Relaxed structures from a DFT study of these cases:
- As in place of one Si atom in the top plane of the Si/Ti-terminated Ti5Si3(0001) surface
- As in place of one Si atom 2.6 Å below the Si/Ti-terminated Ti5Si3(0001) surface
- As in place of one Si atom 5.1 Å below the Si/Ti-terminated Ti5Si3(0001) surface

They can include metastable forms, forms that only their symmetry keeps from distorting, and reference structures, such as a clean host or a free molecule. Many lattices were held, and may come from another functional. Learned potentials proposed many of the starting structures, and made any amorphous part.

A slab (1 As, 17 Si and 28 Ti atoms), relaxed in rev-vdW-DF2 with the first 16 atoms held:
46
Lattice="7.4436 0 0 -3.7218 6.4463 0 0 0 26.3" pbc="T T F"
Si 2.915 0 5.5
Ti 5.585 0 5.5
Ti 0.929 1.609 5.5
Si -1.458 2.524 5.5
Si 2.264 3.922 5.5
Ti -2.793 4.837 5.5
Ti 3.722 2.149 6.776
Ti 0 4.298 6.776
Ti 1.858 0 8.052
Si 4.529 0 8.052
Ti -0.929 1.609 8.052
Si 1.458 2.524 8.052
Si -2.264 3.922 8.052
Ti 2.793 4.837 8.052
Ti 3.722 2.149 9.328
Ti 0 4.298 9.328
Si 2.924 0 10.606
Ti 0.923 1.596 10.593
Si -1.46 2.529 10.595
Si 2.26 3.914 10.606
Ti -2.8 4.849 10.606
Ti 1.878 6.445 10.593
Ti 3.727 2.151 11.873
Ti -0.004 4.294 11.873
Ti -0.921 1.595 13.141
Si 1.462 2.527 13.137
Si 0.802 6.443 13.137
Si -2.258 3.911 13.169
Ti 2.799 4.839 13.168
Ti -1.868 6.442 13.168
Ti 3.712 2.138 14.426
Ti 0.014 4.3 14.426
Si -1.455 2.52 15.629
Ti 0.933 1.575 15.668
Si 2.246 3.88 15.714
Ti -2.794 4.839 15.72
Si -0.762 6.44 15.714
Ti 1.891 6.426 15.668
Ti 3.769 2.167 17.134
Ti -0.04 4.265 17.134
Ti -0.895 1.55 18.003
Ti 1.899 0.016 18.083
Ti 2.757 4.809 18.083
Si 1.455 2.498 18.227
Si 0.83 6.435 18.226
As 5.147 3.977 18.408

A slab (1 As, 17 Si and 28 Ti atoms), relaxed in rev-vdW-DF2 with the first 16 atoms held:
46
Lattice="7.4436 0 0 -3.7218 6.4463 0 0 0 26.3" pbc="T T F"
Si 2.915 0 5.5
Ti 5.585 0 5.5
Ti 0.929 1.609 5.5
Si -1.458 2.524 5.5
Si 2.264 3.922 5.5
Ti -2.793 4.837 5.5
Ti 3.722 2.149 6.776
Ti 0 4.298 6.776
Ti 1.858 0 8.052
Si 4.529 0 8.052
Ti -0.929 1.609 8.052
Si 1.458 2.524 8.052
Si -2.264 3.922 8.052
Ti 2.793 4.837 8.052
Ti 3.722 2.149 9.328
Ti 0 4.298 9.328
Si 2.927 0 10.605
Ti 5.605 0 10.588
Ti 0.923 1.597 10.601
Si -1.462 2.532 10.604
Si 2.26 3.915 10.604
Ti -2.799 4.85 10.601
Ti 3.719 2.153 11.877
Ti -0.003 4.294 11.877
Ti 1.853 0 13.143
Si 4.539 0 13.103
Ti -0.924 1.607 13.173
Si 1.459 2.532 13.152
Si 5.181 3.915 13.152
Ti 2.797 4.84 13.173
Ti 3.721 2.149 14.425
Ti 0 4.297 14.425
As 2.912 0 15.69
Ti 5.61 0 15.697
Ti 0.888 1.614 15.686
Si 5.959 2.559 15.697
Si 2.237 3.887 15.698
Ti 4.61 4.833 15.686
Ti 3.726 2.145 17.156
Ti 0.003 4.301 17.156
Ti 1.894 0 18.101
Ti -0.938 1.63 18.069
Ti 2.783 4.815 18.069
Si 4.587 0 18.337
Si 1.441 2.49 18.273
Si -2.281 3.956 18.273

A slab (1 As, 17 Si and 28 Ti atoms), relaxed in rev-vdW-DF2 with the first 16 atoms held:
46
Lattice="7.4436 0 0 -3.7218 6.4463 0 0 0 26.3" pbc="T T F"
Si 2.915 0 5.5
Ti 5.585 0 5.5
Ti 0.929 1.609 5.5
Si -1.458 2.524 5.5
Si 2.264 3.922 5.5
Ti -2.793 4.837 5.5
Ti 3.722 2.149 6.776
Ti 0 4.298 6.776
Ti 1.858 0 8.052
Si 4.529 0 8.052
Ti -0.929 1.609 8.052
Si 1.458 2.524 8.052
Si -2.264 3.922 8.052
Ti 2.793 4.837 8.052
Ti 3.722 2.149 9.328
Ti 0 4.298 9.328
Si 2.924 0.002 10.607
Ti 0.926 1.6 10.61
Si -1.454 2.518 10.567
Si 2.258 3.915 10.607
Ti -2.798 4.846 10.574
Ti 1.874 6.444 10.61
Ti 3.722 2.15 11.872
Ti -0.001 4.298 11.872
As -2.281 3.951 13.144
Ti 1.858 0.037 13.167
Si 4.509 0.007 13.157
Ti -0.923 1.599 13.171
Si 1.462 2.544 13.157
Ti 2.761 4.856 13.167
Ti 3.726 2.153 14.438
Ti -0.005 4.297 14.438
Si 2.944 0.004 15.693
Ti 0.921 1.592 15.688
Si -1.467 2.541 15.747
Si 2.247 3.899 15.693
Ti -2.803 4.856 15.712
Ti 1.883 6.445 15.688
Ti 3.716 2.148 17.149
Ti 0.004 4.303 17.149
Ti 1.888 0 18.08
Ti -0.942 1.633 18.106
Ti 2.778 4.812 18.08
Si 4.571 0.002 18.285
Si 1.436 2.489 18.286
Si -2.283 3.955 18.281
